Relaxed structures from a DFT study of Co(acac)2 adsorbed on Si-terminated CoSi2(111) precovered with 16.1 Si per nm²

They can include metastable forms and reference structures, such as a clean host or a free molecule. Learned potentials proposed many of the starting structures, and made any amorphous part.

A slab (C10Co49H14O4Si120), relaxed in rev-vdW-DF2 with the first 72 atoms held:
197
Lattice="13.1029 0 0 -6.5515 11.3475 0 0 0 32.5" pbc="T T F"
Si 4.368 0 6
Si 10.919 0 6
Si 1.092 1.891 6
Si 7.643 1.891 6
Si -2.184 3.783 6
Si 4.368 3.783 6
Si 1.092 5.674 6
Si 7.643 5.674 6
Si -2.184 7.565 6
Si 4.368 7.565 6
Si -5.46 9.456 6
Si 1.092 9.456 6
Co 2.184 0 6.772
Co 8.735 0 6.772
Co -1.092 1.891 6.772
Co 5.46 1.891 6.772
Co 2.184 3.783 6.772
Co 8.735 3.783 6.772
Co -1.092 5.674 6.772
Co 5.459 5.674 6.772
Co -4.368 7.565 6.772
Co 2.184 7.565 6.772
Co -1.092 9.456 6.772
Co 5.459 9.456 6.772
Si 0 0 7.544
Si 6.551 0 7.544
Si 3.276 1.891 7.544
Si 9.827 1.891 7.544
Si 0 3.783 7.544
Si 6.551 3.783 7.544
Si -3.276 5.674 7.544
Si 3.276 5.674 7.544
Si 0 7.565 7.544
Si 6.551 7.565 7.544
Si -3.276 9.456 7.544
Si 3.276 9.456 7.544
Si 2.184 0 9.088
Si 8.735 0 9.088
Si -1.092 1.891 9.088
Si 5.46 1.891 9.088
Si 2.184 3.783 9.088
Si 8.735 3.783 9.088
Si -1.092 5.674 9.088
Si 5.459 5.674 9.088
Si -4.368 7.565 9.088
Si 2.184 7.565 9.088
Si -1.092 9.456 9.088
Si 5.459 9.456 9.088
Co 0 0 9.861
Co 6.551 0 9.861
Co 3.276 1.891 9.861
Co 9.827 1.891 9.861
Co 0 3.783 9.861
Co 6.551 3.783 9.861
Co -3.276 5.674 9.861
Co 3.276 5.674 9.861
Co 0 7.565 9.861
Co 6.551 7.565 9.861
Co -3.276 9.456 9.861
Co 3.276 9.456 9.861
Si 4.368 0 10.633
Si 10.919 0 10.633
Si 1.092 1.891 10.633
Si 7.643 1.891 10.633
Si -2.184 3.783 10.633
Si 4.368 3.783 10.633
Si 1.092 5.674 10.633
Si 7.643 5.674 10.633
Si -2.184 7.565 10.633
Si 4.368 7.565 10.633
Si -5.46 9.456 10.633
Si 1.092 9.456 10.633
Si 6.555 0 12.18
Si 13.092 0.007 12.17
Si 3.279 1.888 12.181
Si 9.826 1.886 12.179
Si -0.001 3.776 12.178
Si 6.546 3.771 12.174
Si -3.275 5.672 12.175
Si 3.274 5.669 12.179
Si 0.012 7.562 12.174
Si 6.542 7.563 12.175
Si -3.273 9.462 12.17
Si 3.267 9.451 12.181
Co 10.913 3.783 12.946
Co 7.633 5.659 12.931
Co -2.166 7.57 12.934
Co 7.632 9.471 12.928
Co 1.093 1.889 12.954
Co 7.645 1.891 12.958
Co 4.369 3.781 12.957
Co 1.094 5.667 12.951
Co 4.364 7.559 12.952
Co 1.085 9.454 12.965
Co -2.177 11.344 12.957
Co 4.36 11.342 12.955
Si 8.732 7.567 13.636
Si 2.185 0.007 13.71
Si 5.463 1.894 13.723
Si 12.009 1.885 13.707
Si 2.185 3.777 13.727
Si 8.735 3.774 13.726
Si -1.082 5.666 13.71
Si 5.45 5.67 13.727
Si 2.178 7.56 13.723
Si -1.084 9.462 13.736
Si 5.446 9.454 13.716
Si 2.18 11.345 13.73
Si 4.389 0.017 15.246
Si 10.93 3.746 15.233
Si 7.606 5.632 15.208
Si -2.138 7.561 15.205
Si 4.336 7.55 15.247
Si 7.604 9.482 15.202
Si 1.089 1.881 15.255
Si 7.649 1.888 15.263
Si 4.368 3.78 15.263
Si 1.093 5.658 15.254
Si 1.081 9.447 15.272
Si 4.361 11.331 15.26
Co 8.721 7.564 15.938
Co 12.002 1.883 16.05
Co 5.468 1.895 16.071
Co 2.183 3.772 16.072
Co 8.742 3.789 16.113
Co -1.095 5.662 16.081
Co 5.46 5.679 16.109
Co 2.167 7.553 16.073
Co -1.103 9.446 16.141
Co 5.45 9.433 16.087
Co -4.363 11.342 16.075
Co 2.178 11.342 16.073
Si -3.282 5.698 16.499
Si -3.298 9.44 16.513
Si 6.566 7.564 16.629
Si 6.555 0.001 16.804
Si 3.283 1.889 16.788
Si 9.828 1.879 16.796
Si 0.002 3.763 16.785
Si 6.551 3.779 16.821
Si 3.269 5.663 16.8
Si -0.001 7.546 16.824
Si 3.266 9.445 16.798
Si 6.545 11.34 16.776
Si 8.723 7.483 18.187
Si 5.457 1.82 18.392
Si 12.008 1.854 18.371
Si 2.193 3.72 18.4
Si -1.044 5.61 18.407
Si 5.467 5.619 18.446
Si 2.195 7.509 18.397
Si 5.469 9.364 18.422
Si -4.356 11.311 18.409
Si 2.194 11.286 18.402
Si 8.724 3.705 18.455
Si -1.05 9.386 18.492
Si -3.321 9.328 19.246
Si -3.258 5.653 19.269
Si 6.548 11.295 19.344
Si 3.293 1.84 19.449
Si 9.844 1.807 19.442
Si 0.023 3.701 19.443
Si 6.524 3.69 19.442
Si 3.268 5.609 19.435
Si 6.65 7.475 19.43
Si 3.278 9.385 19.435
Si 0.048 7.475 19.477
Si 0.029 11.308 19.462
O -3.904 8.899 20.847
O -3.171 6.147 20.853
Co 7.574 7.872 21.476
H 11.238 0.201 21.715
H 7.911 4.499 21.748
C 8.92 6.412 21.809
O 6.716 9.604 21.831
C -3.628 8.784 22.19
O 6.254 6.862 22.313
H 3.786 5.721 22.403
C 5.588 9.741 22.42
C 8.473 5.126 22.459
H -2.336 10.447 22.477
C -3.827 7.521 22.709
H -4.063 10.79 22.728
C 5.123 11.153 22.651
H 9.36 4.557 22.788
C 5.142 7.323 22.775
C 4.773 8.67 22.833
H 12.527 0.451 22.904
C -3.273 10.039 22.895
H 7.819 5.317 23.318
C 4.207 6.255 23.273
H 3.81 8.91 23.28
H 4.356 11.212 23.434
H -3.831 7.399 23.796
H 4.759 5.519 23.873
H 3.38 6.675 23.859
H -3.138 9.867 23.969

A slab (C10Co49H14O4Si120), relaxed in rev-vdW-DF2 with the first 72 atoms held:
197
Lattice="13.1029 0 0 -6.5515 11.3475 0 0 0 32.5" pbc="T T F"
Si 4.368 0 6
Si 10.919 0 6
Si 1.092 1.891 6
Si 7.643 1.891 6
Si -2.184 3.783 6
Si 4.368 3.783 6
Si 1.092 5.674 6
Si 7.643 5.674 6
Si -2.184 7.565 6
Si 4.368 7.565 6
Si -5.46 9.456 6
Si 1.092 9.456 6
Co 2.184 0 6.772
Co 8.735 0 6.772
Co -1.092 1.891 6.772
Co 5.46 1.891 6.772
Co 2.184 3.783 6.772
Co 8.735 3.783 6.772
Co -1.092 5.674 6.772
Co 5.459 5.674 6.772
Co -4.368 7.565 6.772
Co 2.184 7.565 6.772
Co -1.092 9.456 6.772
Co 5.459 9.456 6.772
Si 0 0 7.544
Si 6.551 0 7.544
Si 3.276 1.891 7.544
Si 9.827 1.891 7.544
Si 0 3.783 7.544
Si 6.551 3.783 7.544
Si -3.276 5.674 7.544
Si 3.276 5.674 7.544
Si 0 7.565 7.544
Si 6.551 7.565 7.544
Si -3.276 9.456 7.544
Si 3.276 9.456 7.544
Si 2.184 0 9.088
Si 8.735 0 9.088
Si -1.092 1.891 9.088
Si 5.46 1.891 9.088
Si 2.184 3.783 9.088
Si 8.735 3.783 9.088
Si -1.092 5.674 9.088
Si 5.459 5.674 9.088
Si -4.368 7.565 9.088
Si 2.184 7.565 9.088
Si -1.092 9.456 9.088
Si 5.459 9.456 9.088
Co 0 0 9.861
Co 6.551 0 9.861
Co 3.276 1.891 9.861
Co 9.827 1.891 9.861
Co 0 3.783 9.861
Co 6.551 3.783 9.861
Co -3.276 5.674 9.861
Co 3.276 5.674 9.861
Co 0 7.565 9.861
Co 6.551 7.565 9.861
Co -3.276 9.456 9.861
Co 3.276 9.456 9.861
Si 4.368 0 10.633
Si 10.919 0 10.633
Si 1.092 1.891 10.633
Si 7.643 1.891 10.633
Si -2.184 3.783 10.633
Si 4.368 3.783 10.633
Si 1.092 5.674 10.633
Si 7.643 5.674 10.633
Si -2.184 7.565 10.633
Si 4.368 7.565 10.633
Si -5.46 9.456 10.633
Si 1.092 9.456 10.633
Si 13.095 0.005 12.174
Si 3.277 1.892 12.177
Si 9.83 1.888 12.177
Si -0.002 3.78 12.176
Si 6.549 3.775 12.176
Si -3.269 5.664 12.181
Si 3.274 5.67 12.178
Si 0.003 7.563 12.176
Si 6.544 7.555 12.174
Si -3.27 9.454 12.17
Si 3.266 9.454 12.181
Si 0 11.343 12.177
Co 7.646 1.887 12.943
Co 1.091 5.672 12.945
Co 7.639 5.662 12.941
Co -2.172 7.565 12.947
Co 7.638 9.456 12.921
Co 10.915 0.002 12.954
Co 1.084 1.896 12.951
Co -2.178 3.77 12.963
Co 4.369 3.784 12.96
Co 4.363 7.558 12.95
Co 1.082 9.454 12.965
Co -2.177 11.342 12.953
Si 2.186 0.008 13.68
Si 5.466 1.894 13.71
Si 12.011 1.885 13.748
Si 2.185 3.786 13.715
Si 8.742 3.771 13.716
Si -1.087 5.663 13.717
Si 5.458 5.67 13.73
Si -4.362 7.555 13.672
Si 2.173 7.562 13.72
Si -1.091 9.454 13.745
Si 5.447 9.456 13.699
Si 2.177 11.344 13.722
Si 4.388 0.018 15.24
Si 1.093 1.911 15.243
Si 7.652 1.882 15.245
Si 7.652 5.622 15.226
Si 1.086 5.667 15.249
Si -2.156 7.53 15.233
Si 4.324 7.552 15.238
Si 7.631 9.457 15.178
Si 4.34 11.341 15.247
Si 10.932 3.749 15.27
Si 4.371 3.786 15.265
Si 1.069 9.449 15.271
Co 8.741 7.542 16.012
Co -4.376 11.34 16.025
Co 12.023 1.85 16.135
Co 5.481 1.894 16.054
Co 2.181 3.791 16.062
Co 8.743 3.765 16.07
Co -1.089 5.655 16.068
Co 5.467 5.684 16.109
Co 2.167 7.557 16.072
Co -1.114 9.447 16.147
Co 5.454 9.444 16.065
Co 2.174 11.339 16.071
Si 6.567 7.569 16.513
Si -3.301 9.445 16.526
Si 3.286 1.896 16.742
Si 6.561 11.316 16.656
Si 6.548 0.002 16.807
Si 9.826 1.877 16.814
Si 0.001 3.77 16.811
Si 6.561 3.782 16.799
Si 3.272 5.675 16.802
Si 9.835 5.656 16.766
Si -0.009 7.546 16.813
Si 3.259 9.448 16.782
Si 2.141 0.019 18.312
Si 8.723 7.514 18.308
Si 5.464 1.881 18.375
Si 2.157 3.786 18.389
Si 8.723 3.766 18.395
Si -1.11 5.652 18.392
Si 2.153 7.553 18.397
Si 5.406 9.46 18.375
Si 2.152 11.346 18.395
Si 12.012 1.841 18.487
Si 5.437 5.651 18.452
Si -1.096 9.447 18.504
Si 3.265 1.877 19.321
Si 6.55 7.596 19.302
Si -3.384 9.46 19.257
Si 9.791 1.878 19.444
Si 6.544 3.747 19.446
Si -0.019 3.778 19.444
Si 3.232 5.666 19.441
Si 9.81 5.656 19.426
Si 3.222 9.457 19.414
Si 6.547 0.022 19.466
Si -0.01 7.518 19.466
Si 6.562 11.251 19.478
O 6.876 7.726 20.921
O -4.086 9.658 20.859
Co -5.733 10.626 21.524
H 2.676 3.624 21.769
O 1.981 0.832 21.864
H 4.533 8.778 21.864
C 6.692 8.762 21.872
C -4.034 9.352 22.199
C 1.596 1.905 22.446
H -1.959 8.963 22.44
O 5.889 11.344 22.39
H 10.286 1.629 22.484
C 5.363 8.58 22.561
C 2.64 2.968 22.659
C 7.867 8.949 22.742
H -2.44 10.654 22.714
C 12.348 1.205 22.829
H 3.633 2.513 22.769
C 0.273 2.15 22.862
H 5.274 7.536 22.908
C -2.742 9.607 22.878
C 10.977 1.554 23.342
H 0.052 3.122 23.299
H 5.255 9.263 23.412
H 2.412 3.599 23.528
H 7.782 8.893 23.831
H 10.972 2.508 23.882
H 10.602 0.752 23.993
H -2.81 9.4 23.953

A slab (C10Co49H14O4Si120, net moment 2.2 μB), relaxed in rev-vdW-DF2 with the first 72 atoms held:
197
Lattice="13.1029 0 0 -6.5515 11.3475 0 0 0 32.5" pbc="T T F"
Si 4.368 0 6
Si 10.919 0 6
Si 1.092 1.891 6
Si 7.643 1.891 6
Si -2.184 3.783 6
Si 4.368 3.783 6
Si 1.092 5.674 6
Si 7.643 5.674 6
Si -2.184 7.565 6
Si 4.368 7.565 6
Si -5.46 9.456 6
Si 1.092 9.456 6
Co 2.184 0 6.772
Co 8.735 0 6.772
Co -1.092 1.891 6.772
Co 5.46 1.891 6.772
Co 2.184 3.783 6.772
Co 8.735 3.783 6.772
Co -1.092 5.674 6.772
Co 5.459 5.674 6.772
Co -4.368 7.565 6.772
Co 2.184 7.565 6.772
Co -1.092 9.456 6.772
Co 5.459 9.456 6.772
Si 0 0 7.544
Si 6.551 0 7.544
Si 3.276 1.891 7.544
Si 9.827 1.891 7.544
Si 0 3.783 7.544
Si 6.551 3.783 7.544
Si -3.276 5.674 7.544
Si 3.276 5.674 7.544
Si 0 7.565 7.544
Si 6.551 7.565 7.544
Si -3.276 9.456 7.544
Si 3.276 9.456 7.544
Si 2.184 0 9.088
Si 8.735 0 9.088
Si -1.092 1.891 9.088
Si 5.46 1.891 9.088
Si 2.184 3.783 9.088
Si 8.735 3.783 9.088
Si -1.092 5.674 9.088
Si 5.459 5.674 9.088
Si -4.368 7.565 9.088
Si 2.184 7.565 9.088
Si -1.092 9.456 9.088
Si 5.459 9.456 9.088
Co 0 0 9.861
Co 6.551 0 9.861
Co 3.276 1.891 9.861
Co 9.827 1.891 9.861
Co 0 3.783 9.861
Co 6.551 3.783 9.861
Co -3.276 5.674 9.861
Co 3.276 5.674 9.861
Co 0 7.565 9.861
Co 6.551 7.565 9.861
Co -3.276 9.456 9.861
Co 3.276 9.456 9.861
Si 4.368 0 10.633
Si 10.919 0 10.633
Si 1.092 1.891 10.633
Si 7.643 1.891 10.633
Si -2.184 3.783 10.633
Si 4.368 3.783 10.633
Si 1.092 5.674 10.633
Si 7.643 5.674 10.633
Si -2.184 7.565 10.633
Si 4.368 7.565 10.633
Si -5.46 9.456 10.633
Si 1.092 9.456 10.633
Si 13.096 0.001 12.176
Si 3.277 1.882 12.178
Si 9.823 1.889 12.176
Si 0.004 3.775 12.179
Si 6.551 3.778 12.176
Si 3.28 5.668 12.177
Si 9.826 5.671 12.175
Si 0.006 7.564 12.17
Si 6.542 7.564 12.178
Si -3.279 9.461 12.17
Si 3.268 9.453 12.178
Si -0.001 11.345 12.181
Co 4.37 3.775 12.945
Co 10.915 3.775 12.943
Co 1.102 5.673 12.942
Co 7.639 5.667 12.944
Co -2.18 7.571 12.934
Co -5.465 9.464 12.942
Co 4.36 11.346 12.944
Co 1.095 1.882 12.958
Co 7.643 1.891 12.953
Co 4.358 7.562 12.959
Co 1.09 9.453 12.963
Co -2.185 11.344 12.963
Si 8.734 0.004 13.721
Si 5.464 1.893 13.721
Si 12.011 1.884 13.715
Si 2.19 3.773 13.709
Si 8.735 3.781 13.727
Si -1.087 5.663 13.678
Si 5.454 5.67 13.716
Si 2.184 7.563 13.735
Si 8.724 7.563 13.677
Si -1.09 9.46 13.723
Si 5.449 9.457 13.709
Si -4.369 11.346 13.735
Si 4.369 3.77 15.246
Si 10.915 3.752 15.237
Si 1.114 5.64 15.226
Si 7.62 5.654 15.237
Si -2.198 7.54 15.199
Si 7.604 9.458 15.226
Si 4.356 11.342 15.245
Si 4.378 0.017 15.251
Si 1.096 1.871 15.259
Si 7.647 1.896 15.257
Si 4.348 7.558 15.26
Si 1.102 9.473 15.251
Co -1.088 5.654 16.02
Co 8.717 7.558 16.019
Co 8.73 0.005 16.075
Co 5.468 1.889 16.075
Co 12.01 1.875 16.062
Co 2.19 3.771 16.057
Co 8.739 3.788 16.096
Co 5.446 5.663 16.062
Co 2.167 7.554 16.123
Co -1.098 9.446 16.117
Co 5.447 9.456 16.056
Co -4.368 11.328 16.122
Si -0.013 7.542 16.54
Si -3.289 9.433 16.539
Si -3.27 5.683 16.683
Si 6.532 7.561 16.749
Si 6.556 0.007 16.795
Si 3.283 1.889 16.79
Si 9.83 1.891 16.799
Si 0.007 3.763 16.752
Si 6.551 3.784 16.798
Si 3.274 5.659 16.797
Si 3.271 9.461 16.79
Si 6.541 11.339 16.796
Si -1.089 5.611 18.311
Si 8.683 7.532 18.309
Si 8.73 -0.001 18.398
Si 5.465 1.884 18.398
Si 12 1.869 18.385
Si 2.175 3.777 18.374
Si 8.723 3.757 18.433
Si 5.448 5.65 18.385
Si 5.462 9.447 18.372
Si -1.081 9.469 18.443
Si 2.191 7.54 18.466
Si -4.389 11.336 18.465
Si -3.266 5.683 19.333
Si -0.063 7.51 19.303
Si -3.286 9.367 19.302
Si 3.277 1.916 19.407
Si 0.001 3.749 19.409
Si 6.525 7.548 19.402
Si 3.301 9.469 19.408
Si 6.565 0.018 19.468
Si 9.831 1.869 19.452
Si 6.535 3.773 19.453
Si 3.287 5.626 19.457
Si 6.509 11.333 19.457
O -0.505 7.309 21.017
O -3.245 8.889 21.021
Co -2.703 6.724 21.294
H 2.654 0.202 21.374
H 2.149 8.02 21.38
C 0.364 7.013 22.026
C -3.983 9.494 22.002
O 8.652 6.548 22.137
O -1.97 5.157 22.184
C 1.456 7.999 22.241
H 1.036 9.015 22.323
C -3.657 10.923 22.253
H -2.573 11.035 22.421
C 7.853 7.407 22.596
H 0.056 2.988 22.683
C -0.848 4.92 22.705
C -4.947 8.814 22.685
C 0.222 5.883 22.776
H 6.382 5.879 22.888
H 5.717 7.548 22.85
H 2.036 7.764 23.142
H -4.208 11.315 23.116
C 6.556 6.92 23.184
C -0.632 3.567 23.323
H -1.584 3.028 23.391
H 7.553 9.398 23.383
H 1.007 5.686 23.507
H -0.167 3.651 24.316
H 6.601 6.979 24.286

A slab (C10Co49H14O4Si120), relaxed in rev-vdW-DF2 with the first 72 atoms held:
197
Lattice="13.1029 0 0 -6.5515 11.3475 0 0 0 32.5" pbc="T T F"
Si 4.368 0 6
Si 10.919 0 6
Si 1.092 1.891 6
Si 7.643 1.891 6
Si -2.184 3.783 6
Si 4.368 3.783 6
Si 1.092 5.674 6
Si 7.643 5.674 6
Si -2.184 7.565 6
Si 4.368 7.565 6
Si -5.46 9.456 6
Si 1.092 9.456 6
Co 2.184 0 6.772
Co 8.735 0 6.772
Co -1.092 1.891 6.772
Co 5.46 1.891 6.772
Co 2.184 3.783 6.772
Co 8.735 3.783 6.772
Co -1.092 5.674 6.772
Co 5.459 5.674 6.772
Co -4.368 7.565 6.772
Co 2.184 7.565 6.772
Co -1.092 9.456 6.772
Co 5.459 9.456 6.772
Si 0 0 7.544
Si 6.551 0 7.544
Si 3.276 1.891 7.544
Si 9.827 1.891 7.544
Si 0 3.783 7.544
Si 6.551 3.783 7.544
Si -3.276 5.674 7.544
Si 3.276 5.674 7.544
Si 0 7.565 7.544
Si 6.551 7.565 7.544
Si -3.276 9.456 7.544
Si 3.276 9.456 7.544
Si 2.184 0 9.088
Si 8.735 0 9.088
Si -1.092 1.891 9.088
Si 5.46 1.891 9.088
Si 2.184 3.783 9.088
Si 8.735 3.783 9.088
Si -1.092 5.674 9.088
Si 5.459 5.674 9.088
Si -4.368 7.565 9.088
Si 2.184 7.565 9.088
Si -1.092 9.456 9.088
Si 5.459 9.456 9.088
Co 0 0 9.861
Co 6.551 0 9.861
Co 3.276 1.891 9.861
Co 9.827 1.891 9.861
Co 0 3.783 9.861
Co 6.551 3.783 9.861
Co -3.276 5.674 9.861
Co 3.276 5.674 9.861
Co 0 7.565 9.861
Co 6.551 7.565 9.861
Co -3.276 9.456 9.861
Co 3.276 9.456 9.861
Si 4.368 0 10.633
Si 10.919 0 10.633
Si 1.092 1.891 10.633
Si 7.643 1.891 10.633
Si -2.184 3.783 10.633
Si 4.368 3.783 10.633
Si 1.092 5.674 10.633
Si 7.643 5.674 10.633
Si -2.184 7.565 10.633
Si 4.368 7.565 10.633
Si -5.46 9.456 10.633
Si 1.092 9.456 10.633
Si 6.555 0.001 12.176
Si 13.097 0.001 12.176
Si 3.27 1.893 12.178
Si 9.825 1.889 12.169
Si -0.008 3.779 12.175
Si 6.553 3.778 12.173
Si 3.278 5.67 12.177
Si 9.824 5.668 12.176
Si 0.001 7.567 12.177
Si 6.552 7.56 12.176
Si -3.275 9.46 12.176
Si 3.281 9.451 12.178
Co 4.371 0.005 12.95
Co 4.371 3.781 12.949
Co 1.092 5.672 12.938
Co -2.187 7.563 12.938
Co -5.462 9.458 12.939
Co 10.916 0.001 12.952
Co 1.084 1.89 12.954
Co 7.644 1.89 12.955
Co 10.916 3.777 12.957
Co 7.64 5.67 12.956
Co 4.371 7.557 12.956
Co 1.097 9.458 12.951
Si 2.183 0.001 13.709
Si 5.456 1.889 13.722
Si 12.007 1.888 13.729
Si 2.178 3.782 13.705
Si 8.738 3.781 13.72
Si -1.092 5.675 13.703
Si 5.458 5.672 13.732
Si -4.366 7.571 13.702
Si 2.184 7.561 13.712
Si -1.091 9.455 13.703
Si 5.46 9.453 13.708
Si 2.186 11.341 13.719
Si 7.64 1.861 15.237
Si -2.179 3.788 15.249
Si 4.339 3.776 15.236
Si 1.088 5.666 15.236
Si 7.654 5.691 15.241
Si -2.19 7.559 15.234
Si 7.637 9.458 15.237
Si -2.183 11.344 15.249
Si 4.371 11.329 15.246
Si 1.078 1.887 15.254
Si 4.369 7.551 15.256
Si 1.094 9.448 15.252
Co 2.178 3.781 16.049
Co -1.091 5.677 16.043
Co -4.373 7.573 16.048
Co -1.097 9.444 16.038
Co 5.459 9.447 16.05
Co -4.369 11.345 16.047
Co 5.456 1.891 16.096
Co 11.998 1.884 16.097
Co 8.732 3.779 16.094
Co 5.461 5.656 16.112
Co 2.184 7.548 16.052
Co 2.184 11.344 16.087
Si 6.551 3.774 16.556
Si 9.823 1.884 16.664
Si 3.26 1.89 16.763
Si -0.004 3.785 16.775
Si -3.269 5.692 16.765
Si 3.268 5.667 16.784
Si 0.003 7.563 16.762
Si 6.553 7.568 16.772
Si 3.275 9.441 16.773
Si -3.276 9.458 16.759
Si -0.007 11.328 16.779
Si 6.555 11.339 16.777
Si 5.438 1.85 18.421
Si 12.001 1.875 18.435
Si 2.176 3.784 18.365
Si 8.782 3.777 18.407
Si -1.072 5.684 18.359
Si 2.172 7.54 18.375
Si -4.377 7.582 18.366
Si -1.117 9.4 18.355
Si 5.443 9.456 18.366
Si -4.367 11.319 18.367
Si 2.183 11.341 18.418
Si 5.449 5.663 18.451
Si 6.599 3.739 19.349
Si 3.221 1.879 19.394
Si -0.002 3.795 19.383
Si -3.245 5.711 19.361
Si 3.245 5.659 19.449
Si 0.002 7.552 19.433
Si 6.544 7.594 19.397
Si -3.277 9.445 19.433
Si 3.262 9.425 19.384
Si -0.022 11.263 19.365
Si 6.566 11.316 19.402
Si 9.815 1.878 19.458
C 6.746 3.639 21.413
H 4.645 1.795 21.591
H 7.223 6.381 21.628
H 5.82 4.161 21.703
Co 9.587 2.022 21.77
O 7.773 1.522 21.916
C 6.734 2.226 21.858
O 9.081 3.831 21.942
C 7.949 4.369 21.872
H 5.026 9.128 21.885
H 1.151 2.518 21.955
O 9.953 0.243 22.097
O 11.29 2.634 22.128
C 5.45 1.636 22.333
C 7.802 5.776 22.349
H 5.569 0.564 22.527
C -0.821 1.917 22.531
H 8.786 6.231 22.509
C 4.528 11.114 22.506
C 12.232 0.531 22.713
C 0.455 2.664 22.801
C 4.558 9.632 22.751
H 0.257 3.738 22.897
H 3.54 9.24 22.861
H 0.031 0.021 23.054
H 5.132 2.152 23.256
H 7.232 5.777 23.295
H 5.159 9.393 23.64
H 0.947 2.284 23.708
